Relaxed structures from a DFT study of interstitial H in amorphous InGaZnO4 (cooled at 3 K/ps)

They can include metastable forms and reference structures, such as a clean host or a free molecule. Learned potentials proposed many of the starting structures, and made any amorphous part.

A periodic cell (24 Ga, 1 H, 24 In, 96 O and 24 Zn atoms, charge +1), relaxed in r2SCAN:
169
Lattice="12.9457 0 0 0 12.9457 0 0 0 12.9457" pbc="T T T"
O 10.008 4.532 0.008
Zn 3.365 7.986 0.039
O 5.197 0.93 0.123
Zn 3.464 4.848 0.07
O 2.327 6.314 0.086
In 11.175 8.344 0.122
Ga 4.636 12.111 0.136
O 8.306 12.837 0.071
Zn 0.969 2.412 0.253
O 5.212 7.825 0.361
O 12.491 6.66 0.505
In 1.998 10.401 0.747
O 5.167 4.245 0.824
O 9.493 7.395 0.762
Ga 9.716 0.614 0.993
Ga 12.1 4.879 0.979
Zn 12.172 11.446 0.957
O 12.323 9.509 1.368
O 7.649 9.96 1.434
O 4.377 10.78 1.422
In 4.191 2.299 1.464
Zn 7.202 2.5 1.512
In 6.295 5.874 1.455
Zn 5.795 9.324 1.613
Ga 9.537 3.809 1.662
In 1.234 6.842 1.941
Ga 8.642 8.491 1.934
O 2.432 8.641 1.934
O 10.789 12.379 1.868
O 0.669 2.017 2.083
O 7.875 4.45 2.143
O 0.988 11.627 2.074
O 9.151 1.99 2.225
O 0.64 4.888 2.18
O 7.124 7.553 2.347
O 11.015 4.439 2.443
O 3.464 0.564 2.543
Zn 1.51 0.444 2.598
O 5.898 2.156 2.777
Ga 1.223 3.436 3.09
O 3.099 3.445 3.059
O 3.087 6.312 3.065
Ga 11.882 9.124 3.093
O 9.966 9.008 3.191
H 3.62 0.936 3.439
O 12.804 7.584 3.412
Zn 4.41 11 3.405
Ga 3.329 8.106 3.497
O 4.954 8.944 3.497
O 5.712 5.617 3.57
Zn 11.041 12.096 3.705
Ga 3.986 4.89 3.811
Zn 1.031 11.223 4.04
O 5.925 12.028 4.003
Ga 5.93 0.903 4.085
In 7.703 4.743 4.198
O 12.182 10.574 4.17
Zn 9.307 1.711 4.288
Zn 11.411 4.383 4.326
In 6.504 7.668 4.349
O 1.164 0.229 4.645
O 0.139 3.385 4.613
O 8.46 6.635 4.608
O 2.899 10.982 4.703
O 9.504 3.6 4.892
Ga 9.38 9.591 4.851
O 9.448 11.464 4.932
O 10.981 0.719 5.012
O 7.545 1.13 5.035
O 4.331 1.276 5.024
O 2.329 8.061 5.003
O 7.543 9.427 5.038
Zn 7.386 11.567 5.12
In 0.39 7.087 5.332
O 11.405 5.973 5.46
O 3.977 4.428 5.612
In 0.024 1.65 5.675
O 6.811 4.173 5.9
Ga 9.775 6.764 5.88
In 2.909 12.827 5.915
Ga 3.885 2.69 6.195
O 10.103 8.565 6.172
O 5.961 7.416 6.338
Ga 10.336 12.405 6.324
Zn 6.906 2.312 6.446
In 2.206 9.613 6.371
O 2.274 1.918 6.735
O 0.369 8.651 6.703
Ga 9.456 3.839 6.77
O 0.908 5.694 6.8
In 5.468 5.43 6.878
O 7.481 11.241 7.038
O 11.453 11.188 7.085
O 11.222 3.546 7.243
O 9.153 5.605 7.207
In 6.994 9.113 7.163
O 1.785 11.487 7.207
Zn 12.025 5.324 7.382
O 5.241 2.446 7.47
O 4.209 12.705 7.649
O 9.841 0.541 7.698
O 12.801 1.103 7.719
O 8.317 2.747 7.713
O 3.294 8.439 7.73
In 11.569 9.11 7.705
Zn 5.919 11.95 7.734
In 2.104 6.698 8.072
O 3.817 5.543 8.241
O 11.416 7.009 8.232
In 12.914 11.963 8.345
Zn 11.097 1.966 8.381
O 7.967 8.088 8.642
O 5.688 9.96 8.654
In 1.642 1.776 8.772
O 6.393 5.329 8.845
Zn 3.05 11.702 8.837
Ga 5.059 1.445 9.036
In 8.321 6.046 9.068
Ga 4.268 8.902 9.212
O 0.108 10.076 9.287
Ga 7.739 2.858 9.422
O 10.358 9.475 9.411
In 9.225 12.537 9.397
O 6.199 0.019 9.501
O 1.519 12.691 9.648
Ga 4.812 5.725 9.748
O 3.451 1.677 9.807
O 1.355 3.484 9.915
Ga 11.251 7.03 10.027
O 1.892 7.392 9.967
Ga 8.704 9.032 10.049
O 3.331 10.252 10.024
O 11.279 12.428 10.03
O 11.358 2.637 10.217
O 8.669 4.25 10.19
Zn 6.193 11.033 10.198
O 6.128 2.558 10.258
O 4.994 7.53 10.332
Zn 1.611 9.349 10.292
O 8.232 10.982 10.262
O 8.606 1.383 10.353
O 12.383 5.629 10.495
O 9.486 6.987 10.626
Ga 12.697 3.837 10.728
In 11.629 10.437 10.836
Zn 3.07 3.137 10.968
O 4.379 4.667 11.158
O 12.108 8.23 11.193
Zn 11.763 0.88 11.303
O 7.503 8.886 11.497
Ga 1.446 12.566 11.513
In 9.623 2.954 11.578
In 0.818 6.846 11.646
In 6.859 0.855 11.691
O 0.644 1.213 11.761
Ga 6.228 7.63 11.76
Zn 6.161 3.994 11.888
O 6.078 11.558 12.016
O 1.872 8.918 12.223
O 0.163 11.337 12.171
O 6.976 5.963 12.261
Zn 8.962 6.095 12.332
O 10.21 10.154 12.38
O 2.857 12.009 12.525
O 7.58 2.761 12.612
O 12.809 3.871 12.568
In 8.166 10.79 12.557
O 10.673 1.574 12.734
O 2.839 2.98 12.915

A periodic cell (24 Ga, 1 H, 24 In, 96 O and 24 Zn atoms, charge +1), relaxed in HSE06:
169
Lattice="12.9457 0 0 0 12.9457 0 0 0 12.9457" pbc="T T T"
O 9.977 4.523 0.004
O 5.186 0.931 0.106
Zn 3.475 4.85 0.052
O 2.319 6.307 0.095
Zn 3.359 7.97 0.057
In 11.178 8.349 0.12
Ga 4.634 12.115 0.121
O 8.309 12.824 0.071
Zn 0.979 2.423 0.253
O 5.215 7.842 0.354
O 12.502 6.666 0.52
O 5.174 4.259 0.823
O 9.501 7.408 0.75
In 2.039 10.403 0.751
Ga 9.716 0.61 0.989
Ga 12.123 4.887 0.997
Zn 12.193 11.438 0.968
O 12.293 9.505 1.377
O 7.65 9.938 1.412
O 4.367 10.791 1.415
In 4.195 2.305 1.455
Zn 7.218 2.499 1.524
In 6.318 5.859 1.464
Zn 5.789 9.328 1.605
Ga 9.543 3.809 1.659
Ga 8.645 8.482 1.932
O 2.435 8.635 1.942
O 10.799 12.39 1.863
In 1.241 6.842 1.956
O 0.692 2.023 2.084
O 1.013 11.615 2.064
O 9.157 1.992 2.216
O 7.884 4.44 2.168
O 0.644 4.896 2.206
O 11.019 4.441 2.435
O 7.14 7.532 2.351
O 3.462 0.59 2.535
Zn 1.516 0.441 2.598
O 5.886 2.133 2.753
Ga 1.233 3.435 3.097
O 3.105 3.462 3.053
O 3.08 6.321 3.099
Ga 11.874 9.115 3.097
O 9.96 8.995 3.197
H 3.625 0.951 3.429
O 12.82 7.593 3.423
Zn 4.411 10.997 3.412
Ga 3.327 8.112 3.51
O 4.957 8.937 3.49
O 5.717 5.616 3.568
Zn 11.016 12.082 3.702
Ga 3.99 4.895 3.819
Zn 1.03 11.219 4.034
O 5.933 12.032 3.978
Ga 5.926 0.903 4.08
In 7.711 4.753 4.213
O 12.178 10.574 4.152
Zn 9.3 1.723 4.291
Zn 11.423 4.388 4.322
In 6.508 7.662 4.34
O 1.165 0.224 4.642
O 0.136 3.356 4.611
O 8.461 6.63 4.627
O 2.898 10.984 4.714
O 9.506 3.609 4.902
Ga 9.383 9.576 4.859
O 9.444 11.448 4.946
O 10.971 0.706 5.019
O 7.53 1.169 5.017
O 4.325 1.266 5.016
O 2.325 8.092 5.01
O 7.553 9.397 5.031
Zn 7.369 11.511 5.09
In 0.395 7.121 5.344
O 11.417 5.981 5.456
O 3.995 4.414 5.614
In 0.017 1.625 5.659
O 6.815 4.203 5.908
Ga 9.787 6.762 5.883
In 2.9 12.823 5.913
Ga 3.89 2.675 6.193
O 10.118 8.557 6.171
O 5.945 7.42 6.318
Ga 10.329 12.4 6.333
Zn 6.914 2.339 6.444
In 2.199 9.619 6.388
O 2.278 1.911 6.731
O 0.346 8.697 6.675
Ga 9.467 3.848 6.778
O 0.92 5.74 6.805
In 5.464 5.444 6.874
O 7.418 11.2 6.999
O 11.44 11.192 7.107
O 9.177 5.612 7.219
In 6.969 9.098 7.162
O 1.764 11.489 7.199
O 11.224 3.559 7.257
Zn 12.038 5.337 7.374
O 5.244 2.422 7.461
O 4.185 12.684 7.627
O 9.84 0.527 7.714
O 12.804 1.099 7.7
O 8.326 2.755 7.714
O 3.276 8.444 7.745
In 11.567 9.114 7.711
Zn 5.894 11.934 7.741
In 2.118 6.696 8.095
O 3.827 5.556 8.242
O 11.45 7.021 8.244
In 12.911 11.96 8.345
Zn 11.111 1.971 8.377
O 7.978 8.09 8.621
O 5.688 9.943 8.671
In 1.641 1.775 8.753
O 6.393 5.364 8.832
Zn 3.027 11.71 8.834
Ga 5.062 1.447 9.037
In 8.323 6.045 9.062
Ga 4.26 8.907 9.222
O 0.1 10.086 9.296
Ga 7.744 2.84 9.421
O 10.368 9.457 9.421
In 9.253 12.551 9.428
O 6.177 0.012 9.489
O 1.5 12.707 9.647
Ga 4.821 5.734 9.747
O 3.446 1.685 9.778
O 1.333 3.455 9.918
Ga 11.26 7.031 10.031
O 1.877 7.385 9.979
Ga 8.703 9.038 10.028
O 3.314 10.253 10.012
O 11.285 12.43 10.043
O 6.134 2.546 10.249
O 11.348 2.647 10.224
O 8.648 4.241 10.189
Zn 6.216 11.038 10.198
O 8.25 10.99 10.249
O 4.989 7.532 10.339
Zn 1.604 9.346 10.303
O 8.595 1.374 10.362
O 12.391 5.633 10.518
O 9.491 6.965 10.605
Ga 12.688 3.841 10.74
In 11.625 10.438 10.837
Zn 3.066 3.129 10.957
O 4.384 4.662 11.142
O 12.107 8.226 11.205
Zn 11.768 0.898 11.31
O 7.5 8.893 11.469
Ga 1.433 12.555 11.512
In 9.606 2.958 11.578
In 6.859 0.854 11.705
In 0.815 6.856 11.662
O 0.642 1.194 11.793
Ga 6.229 7.639 11.763
Zn 6.164 3.996 11.889
O 6.088 11.566 12.019
O 1.877 8.925 12.239
O 0.152 11.334 12.163
O 6.975 5.977 12.273
Zn 8.964 6.102 12.324
O 10.203 10.144 12.362
O 2.859 11.998 12.505
O 7.569 2.749 12.612
O 12.795 3.869 12.58
In 8.174 10.784 12.551
O 10.643 1.575 12.72
O 2.851 2.984 12.909

A periodic cell (24 Ga, 24 In, 96 O and 24 Zn atoms), relaxed in r2SCAN:
168
Lattice="12.9457 0 0 0 12.9457 0 0 0 12.9457" pbc="T T T"
O 2.826 2.981 0.008
O 10.032 4.533 0.027
O 5.3 1.115 0.086
Zn 3.45 4.837 0.085
O 2.296 6.291 0.11
Zn 3.349 7.943 0.072
In 11.131 8.341 0.126
O 8.336 12.853 0.102
Zn 0.965 2.371 0.303
O 5.195 7.769 0.39
Ga 4.553 12.355 0.433
O 12.464 6.649 0.526
O 5.155 4.261 0.843
O 9.479 7.369 0.82
In 2.17 10.4 0.771
Ga 9.757 0.612 1.008
Ga 12.063 4.859 0.982
Zn 12.313 11.487 1.022
O 12.232 9.533 1.377
O 4.357 10.695 1.424
In 4.195 2.314 1.534
Zn 7.183 2.433 1.471
In 6.284 5.876 1.473
O 7.635 9.955 1.488
Zn 5.782 9.288 1.633
Ga 9.513 3.793 1.671
O 10.836 12.371 1.864
In 1.202 6.8 1.972
Ga 8.627 8.482 1.975
O 2.41 8.591 1.962
O 3.783 0.315 2.114
O 0.843 1.881 2.13
O 7.865 4.457 2.14
O 1.102 11.62 2.065
O 9.147 1.973 2.237
O 0.622 4.831 2.179
O 7.098 7.557 2.38
O 10.999 4.402 2.464
Zn 1.931 0.394 2.584
O 5.94 2.229 2.831
Ga 1.221 3.381 3.095
O 3.101 3.421 3.106
O 3.042 6.277 3.113
Ga 11.852 9.127 3.105
O 9.938 9.004 3.24
O 12.773 7.58 3.427
Zn 4.407 10.969 3.409
Ga 3.3 8.074 3.531
O 4.929 8.899 3.535
O 5.691 5.616 3.597
Zn 11.036 12.098 3.707
Ga 3.977 4.876 3.849
Ga 5.816 0.87 4.022
Zn 1.039 11.248 4.018
O 5.91 11.995 4.021
In 7.665 4.71 4.191
O 12.196 10.587 4.158
Zn 9.257 1.686 4.303
Zn 11.386 4.344 4.352
In 6.491 7.666 4.398
O 1.266 0.228 4.601
O 0.121 3.347 4.609
O 8.432 6.607 4.611
O 2.9 10.941 4.714
O 9.474 3.575 4.907
Ga 9.336 9.604 4.89
O 10.995 0.711 5.015
O 7.495 1.054 5.022
O 2.296 8.036 5.039
O 9.441 11.472 4.952
O 4.344 1.277 5.078
O 7.51 9.432 5.099
Zn 7.384 11.686 5.193
In 0.351 7.085 5.356
O 11.376 5.956 5.473
In 0.084 1.595 5.65
O 3.973 4.427 5.65
O 6.809 4.142 5.913
Ga 9.743 6.756 5.88
In 2.961 12.803 5.901
Ga 3.878 2.681 6.218
O 10.077 8.554 6.191
Ga 10.357 12.407 6.333
Zn 6.868 2.258 6.426
O 5.979 7.405 6.398
In 2.172 9.611 6.384
O 2.262 1.911 6.746
O 0.331 8.649 6.724
Ga 9.399 3.842 6.784
O 0.871 5.699 6.835
In 5.483 5.41 6.909
O 11.473 11.182 7.074
O 7.497 11.261 7.096
O 9.107 5.616 7.218
In 7.003 9.129 7.223
O 1.774 11.493 7.206
O 11.161 3.569 7.283
Zn 11.986 5.326 7.409
O 5.233 2.459 7.503
O 9.84 0.526 7.71
O 12.792 1.098 7.706
O 8.28 2.711 7.701
O 3.28 8.442 7.744
In 11.535 9.111 7.738
O 4.213 12.675 7.654
Zn 5.926 11.934 7.826
In 2.102 6.693 8.088
O 3.815 5.54 8.259
O 11.374 7.008 8.276
Zn 11.091 1.963 8.377
In 12.91 11.957 8.36
O 7.966 8.119 8.722
O 5.692 9.976 8.733
In 1.633 1.774 8.777
Zn 3.039 11.705 8.841
O 6.396 5.339 8.878
Ga 5.061 1.482 9.08
In 8.323 6.077 9.102
Ga 4.259 8.902 9.226
O 0.091 10.071 9.31
Ga 7.755 2.861 9.422
O 10.301 9.585 9.391
In 9.21 12.5 9.396
O 6.146 0.026 9.565
O 1.511 12.693 9.657
O 3.439 1.683 9.821
Ga 4.804 5.71 9.772
O 1.354 3.483 9.924
O 1.86 7.391 9.981
O 3.311 10.25 10.029
O 11.266 12.433 10.032
Ga 11.243 6.991 10.071
Ga 8.693 9.097 10.135
O 11.367 2.621 10.222
O 8.722 4.247 10.156
O 8.609 1.372 10.348
O 6.146 2.591 10.263
Zn 1.596 9.352 10.319
O 8.147 11.022 10.313
O 4.962 7.519 10.353
Zn 6.07 11.055 10.353
O 12.376 5.605 10.543
O 9.486 6.999 10.681
Ga 12.705 3.808 10.761
In 11.606 10.449 10.858
Zn 3.045 3.108 11.016
O 4.364 4.652 11.177
O 12.091 8.229 11.203
Zn 11.775 0.866 11.31
O 7.432 8.909 11.536
Ga 1.458 12.569 11.532
In 9.635 2.952 11.58
In 6.88 0.833 11.682
In 0.803 6.854 11.673
O 0.658 1.225 11.758
Ga 6.204 7.61 11.775
Zn 6.142 3.96 11.919
O 0.128 11.375 12.16
O 6.024 11.65 12.164
O 6.975 5.953 12.264
O 1.88 8.92 12.25
O 10.075 10.038 12.266
Zn 8.951 6.084 12.373
O 2.895 12.026 12.502
O 7.638 2.792 12.608
O 12.803 3.828 12.601
In 8.085 10.815 12.61
O 10.697 1.581 12.745

A periodic cell (24 Ga, 1 H, 24 In, 96 O and 24 Zn atoms, net moment 1 μB), relaxed in r2SCAN:
169
Lattice="12.9457 0 0 0 12.9457 0 0 0 12.9457" pbc="T T T"
O 7.954 2.966 0.043
Zn 3.451 4.89 0.041
In 11.082 8.301 0.042
O 2.213 6.311 0.143
O 5.532 1.196 0.179
Zn 1.064 2.497 0.222
Zn 3.333 7.869 0.166
O 8.183 12.909 0.238
O 5.214 7.743 0.405
O 12.34 6.584 0.505
Ga 4.596 12.521 0.622
O 9.425 7.403 0.806
O 5.142 4.369 0.884
Ga 11.853 4.762 0.928
In 2.269 10.479 0.901
Ga 9.784 0.578 1.002
Zn 12.355 11.468 1.013
Zn 7.208 1.574 1.32
O 12.175 9.509 1.307
Ga 9.209 3.655 1.427
O 7.604 10.046 1.415
In 6.324 5.967 1.51
In 4.289 2.475 1.596
O 4.378 10.806 1.57
Zn 5.773 9.302 1.656
O 10.848 12.304 1.818
O 2.316 8.588 1.923
Ga 8.591 8.568 1.914
O 3.712 0.492 2.029
O 0.817 1.958 2.035
In 1.049 6.774 1.964
O 1.116 11.683 2.068
O 7.929 4.743 2.163
O 0.406 4.833 2.208
O 9.076 1.803 2.294
O 10.791 4.118 2.336
O 7.044 7.714 2.406
Zn 1.876 0.495 2.587
O 6.067 2.119 2.798
Ga 1.145 3.415 3.073
O 3.045 3.491 3.088
O 2.92 6.289 3.069
Ga 11.8 9.159 3.06
O 9.889 9.066 3.204
O 12.716 7.62 3.427
Ga 3.199 8.07 3.507
O 5.629 5.687 3.611
O 4.842 8.867 3.555
Zn 4.495 10.875 3.607
Zn 10.98 12.134 3.693
Ga 3.915 4.953 3.836
Zn 1.009 11.277 4.035
Ga 5.855 0.896 4.12
O 12.171 10.627 4.088
Zn 11.275 4.311 4.197
In 7.681 4.691 4.164
O 5.882 12.014 4.244
Zn 9.247 1.676 4.286
In 6.45 7.667 4.424
O 1.261 0.269 4.565
O 0.052 3.353 4.587
O 8.386 6.618 4.591
O 2.853 10.926 4.725
Ga 9.243 9.673 4.827
O 9.414 11.52 4.936
O 10.995 0.709 5.03
O 4.298 1.35 5.019
O 9.434 3.546 4.96
O 2.259 7.999 5.048
O 7.508 1.023 5.146
O 7.427 9.489 5.08
O 11.345 5.926 5.408
In 0.31 7.067 5.355
Zn 7.322 11.8 5.531
In 0.051 1.61 5.647
O 3.911 4.495 5.634
O 6.763 4.093 5.845
Ga 9.723 6.749 5.814
In 2.959 12.827 5.851
Ga 3.845 2.741 6.165
O 9.907 8.58 6.166
O 6.062 7.346 6.446
In 2.108 9.57 6.391
Ga 10.297 12.418 6.352
Zn 6.91 2.256 6.505
O 0.187 8.75 6.55
O 2.244 1.958 6.711
Ga 9.361 3.837 6.83
In 5.499 5.385 6.849
O 0.823 5.737 6.9
O 11.449 11.226 7.106
O 9.069 5.639 7.181
In 7.237 9.071 7.173
O 1.746 11.487 7.152
O 11.123 3.588 7.323
O 7.854 11.225 7.304
Zn 11.933 5.332 7.41
O 5.208 2.519 7.473
In 11.436 9.146 7.612
O 4.182 12.706 7.579
O 9.849 0.594 7.713
O 12.818 1.088 7.708
O 3.09 8.35 7.819
O 8.194 2.827 7.855
In 2.1 6.532 8.237
O 11.293 7.052 8.193
O 5.645 9.865 8.236
O 3.907 5.516 8.262
Zn 11.108 1.964 8.357
In 12.941 11.935 8.371
Ga 4.858 1.125 8.651
Zn 3.038 11.672 8.693
In 1.656 1.775 8.754
Zn 6.597 11.417 8.836
O 6.514 5.18 8.883
O 8.014 8.183 8.857
Ga 4.414 8.82 9.007
In 8.483 6.199 9.102
O 0.254 10.045 9.33
Ga 7.364 3.463 9.36
O 10.437 9.519 9.397
In 9.324 12.528 9.422
O 6.126 0.162 9.532
O 3.509 1.702 9.719
O 1.579 12.681 9.652
Ga 4.892 5.663 9.777
O 3.411 10.196 9.818
O 1.391 3.484 9.897
Ga 11.315 7.114 9.994
O 11.378 12.386 10.051
O 11.378 2.545 10.218
O 8.762 4.385 10.181
O 1.86 7.212 10.168
O 5.098 7.484 10.213
O 12.289 5.527 10.272
Ga 8.85 9.141 10.297
Zn 1.695 9.174 10.325
O 8.137 11.054 10.265
O 8.655 1.222 10.515
O 6.266 2.784 10.627
Ga 12.692 3.753 10.658
O 9.608 7.11 10.742
In 11.748 10.397 10.844
Zn 3.236 3.103 10.945
O 4.334 4.736 11.197
O 12.271 8.172 11.225
H 5.581 9.695 11.325
In 6.778 0.825 11.422
Zn 11.788 0.845 11.35
In 9.574 2.889 11.475
Zn 4.241 10.658 11.512
Ga 1.498 12.577 11.519
O 7.491 8.885 11.621
In 0.666 6.401 11.679
O 0.675 1.207 11.804
Ga 6.201 7.626 11.76
O 9.998 9.949 12.037
O 2.665 9.361 12.143
Zn 6.295 3.99 12.18
O 0.268 11.302 12.189
O 5.806 11.684 12.226
O 7.003 5.977 12.263
Zn 8.99 6.058 12.344
O 3.07 12.085 12.389
O 0.032 4.054 12.478
In 7.911 10.887 12.501
O 10.7 1.576 12.749
O 10.136 4.542 12.845
O 2.941 2.99 12.899

A periodic cell (24 Ga, 1 H, 24 In, 96 O and 24 Zn atoms, net moment 1 μB), relaxed in HSE06:
169
Lattice="12.9457 0 0 0 12.9457 0 0 0 12.9457" pbc="T T T"
Zn 3.454 4.89 0.018
In 11.09 8.313 0.05
O 7.955 2.97 0.051
O 2.202 6.309 0.138
O 5.534 1.18 0.155
Zn 1.069 2.505 0.214
Zn 3.325 7.865 0.171
O 8.193 12.89 0.24
O 5.213 7.75 0.398
O 12.344 6.586 0.518
Ga 4.593 12.518 0.607
O 9.437 7.417 0.792
O 5.143 4.373 0.876
Ga 11.851 4.766 0.929
In 2.297 10.474 0.922
Ga 9.783 0.575 1.004
Zn 12.362 11.456 1.027
Zn 7.209 1.562 1.306
O 12.157 9.506 1.324
Ga 9.208 3.653 1.435
O 7.609 10.019 1.388
In 6.335 5.948 1.521
In 4.287 2.474 1.578
Zn 5.776 9.298 1.644
O 4.38 10.812 1.572
O 10.863 12.323 1.826
O 2.318 8.578 1.928
Ga 8.595 8.558 1.915
O 3.707 0.502 1.997
O 0.837 1.963 2.03
In 1.05 6.762 1.97
O 1.133 11.666 2.07
O 7.922 4.723 2.188
O 0.401 4.832 2.219
O 9.079 1.803 2.292
O 10.789 4.127 2.335
O 7.055 7.693 2.403
Zn 1.878 0.489 2.577
O 6.047 2.083 2.771
Ga 1.152 3.413 3.069
O 3.052 3.498 3.074
O 2.904 6.288 3.096
Ga 11.797 9.149 3.072
O 9.885 9.061 3.208
O 12.732 7.622 3.435
Ga 3.199 8.066 3.511
O 4.844 8.856 3.546
O 5.623 5.69 3.606
Zn 4.499 10.863 3.619
Zn 10.973 12.119 3.699
Ga 3.915 4.951 3.836
Zn 1.014 11.277 4.036
Ga 5.844 0.89 4.113
O 12.175 10.62 4.087
Zn 11.295 4.314 4.192
In 7.698 4.708 4.184
O 5.891 12.011 4.224
Zn 9.237 1.683 4.286
In 6.454 7.661 4.41
O 1.266 0.264 4.57
O 0.057 3.322 4.581
O 8.394 6.619 4.608
O 2.859 10.932 4.745
Ga 9.244 9.662 4.835
O 10.994 0.694 5.045
O 4.291 1.331 5.021
O 9.431 3.549 4.972
O 2.257 8.027 5.047
O 9.419 11.507 4.953
O 7.492 1.035 5.136
O 7.436 9.457 5.082
O 11.362 5.932 5.401
In 0.32 7.093 5.362
Zn 7.322 11.802 5.512
In 0.048 1.587 5.634
O 3.917 4.477 5.63
O 6.75 4.115 5.84
Ga 9.743 6.749 5.816
In 2.95 12.824 5.862
O 9.95 8.574 6.146
Ga 3.846 2.726 6.162
O 6.044 7.343 6.419
In 2.113 9.575 6.4
Ga 10.297 12.411 6.366
Zn 6.915 2.28 6.498
O 0.195 8.769 6.552
O 2.248 1.949 6.716
Ga 9.378 3.845 6.839
In 5.486 5.395 6.837
O 0.845 5.768 6.894
O 9.092 5.645 7.188
In 7.193 9.067 7.164
O 11.425 11.22 7.152
O 1.731 11.482 7.154
O 11.132 3.597 7.331
O 7.818 11.199 7.275
Zn 11.957 5.338 7.401
O 5.207 2.495 7.461
In 11.441 9.138 7.605
O 4.163 12.692 7.581
O 9.849 0.586 7.728
O 12.821 1.079 7.693
O 3.091 8.359 7.821
O 8.194 2.849 7.851
In 2.108 6.549 8.239
O 11.335 7.053 8.188
O 3.915 5.547 8.255
O 5.646 9.853 8.267
Zn 11.124 1.969 8.353
In 12.938 11.933 8.378
Ga 4.846 1.111 8.638
In 1.647 1.775 8.746
Zn 3.012 11.671 8.702
O 8.034 8.179 8.813
Zn 6.617 11.418 8.829
O 6.513 5.191 8.876
Ga 4.403 8.822 9.022
In 8.481 6.196 9.093
Ga 7.36 3.474 9.356
O 10.485 9.406 9.432
O 0.248 10.067 9.353
O 6.112 0.157 9.53
In 9.337 12.572 9.457
O 3.5 1.711 9.692
O 1.562 12.693 9.657
Ga 4.897 5.676 9.771
O 3.399 10.189 9.821
O 1.357 3.464 9.89
Ga 11.305 7.164 9.986
O 11.37 12.386 10.062
O 11.363 2.559 10.222
O 8.748 4.387 10.185
O 1.839 7.213 10.161
O 5.099 7.491 10.227
O 8.183 11.055 10.239
O 12.272 5.553 10.303
Ga 8.843 9.133 10.267
Zn 1.682 9.174 10.338
O 8.631 1.235 10.531
O 6.268 2.793 10.624
Ga 12.671 3.776 10.66
O 9.592 7.095 10.72
In 11.737 10.403 10.849
Zn 3.23 3.104 10.928
O 4.322 4.741 11.172
O 12.272 8.176 11.249
In 6.756 0.83 11.406
Zn 11.791 0.865 11.354
H 5.684 9.789 11.362
In 9.56 2.897 11.483
Zn 4.209 10.65 11.516
Ga 1.482 12.567 11.526
O 7.472 8.904 11.577
In 0.651 6.42 11.685
O 0.672 1.195 11.822
Ga 6.21 7.624 11.77
O 10.004 9.956 12.041
Zn 6.306 3.99 12.183
O 2.656 9.366 12.162
O 0.241 11.31 12.185
O 5.816 11.66 12.218
O 7.008 5.985 12.283
Zn 9.001 6.064 12.337
O 3.053 12.085 12.4
O 0.016 4.05 12.482
In 7.934 10.882 12.493
O 10.673 1.573 12.738
O 2.948 2.994 12.887
O 10.126 4.537 12.854
